Relaxed structures from a DFT study of the fcc Cu(111) / Pnma Rh2Si(010) junction

They can include metastable forms and reference structures, such as a clean host or a free molecule. Learned potentials proposed many of the starting structures, and made any amorphous part.

One of the parted halves (40 Rh and 20 Si atoms), relaxed in r2SCAN with the first 24 atoms held:
60
Lattice="8.9622 0 0 2.4252 8.8102 0 0 0 32" pbc="T T F"
Si 8.527 0.031 22.829
Rh 1.634 1.169 22.829
Rh 6.924 1.786 22.829
Rh 4.199 2.257 22.829
Si 8.534 3.526 22.829
Rh 1.94 3.955 22.829
Si 5.259 4.436 22.829
Rh 7.328 5.574 22.829
Rh 3.655 6.191 22.829
Rh 9.893 6.663 22.829
Si 5.265 7.931 22.829
Rh 7.634 8.36 22.829
Rh 3.472 0.406 24.811
Si 5.542 1.544 24.811
Rh 8.86 2.025 24.811
Si 2.266 2.454 24.811
Rh 6.601 3.722 24.811
Rh 3.877 4.194 24.811
Rh 9.166 4.811 24.811
Si 2.273 5.949 24.811
Rh 5.592 6.43 24.811
Si 7.96 6.859 24.811
Rh 3.332 8.127 24.811
Rh 9.57 8.599 24.811
Rh 3.558 0.476 16.845
Rh 3.762 4.159 16.836
Rh 9.256 4.876 16.844
Rh 9.453 8.569 16.834
Si 5.618 1.64 16.908
Si 2.186 2.398 16.94
Si 2.353 6.041 16.908
Si 7.886 6.8 16.94
Rh 8.85 2.04 16.976
Rh 6.583 3.751 16.988
Rh 5.586 6.447 16.976
Rh 3.313 8.153 16.991
Si 8.488 0.028 18.799
Si 8.548 3.553 18.805
Si 5.223 4.43 18.8
Si 5.278 7.959 18.804
Rh 1.632 1.171 18.916
Rh 6.926 1.785 18.909
Rh 4.207 2.242 18.868
Rh 1.956 3.948 18.885
Rh 7.329 5.575 18.916
Rh 3.661 6.187 18.908
Rh 9.905 6.647 18.864
Rh 7.649 8.352 18.883
Rh 3.465 0.391 20.844
Rh 3.886 4.198 20.842
Rh 9.159 4.796 20.845
Rh 9.58 8.603 20.842
Si 5.531 1.541 20.863
Rh 8.869 2.038 20.86
Si 2.273 2.459 20.868
Rh 6.583 3.714 20.857
Si 2.263 5.946 20.862
Rh 5.602 6.443 20.86
Si 7.968 6.864 20.867
Rh 3.315 8.119 20.855
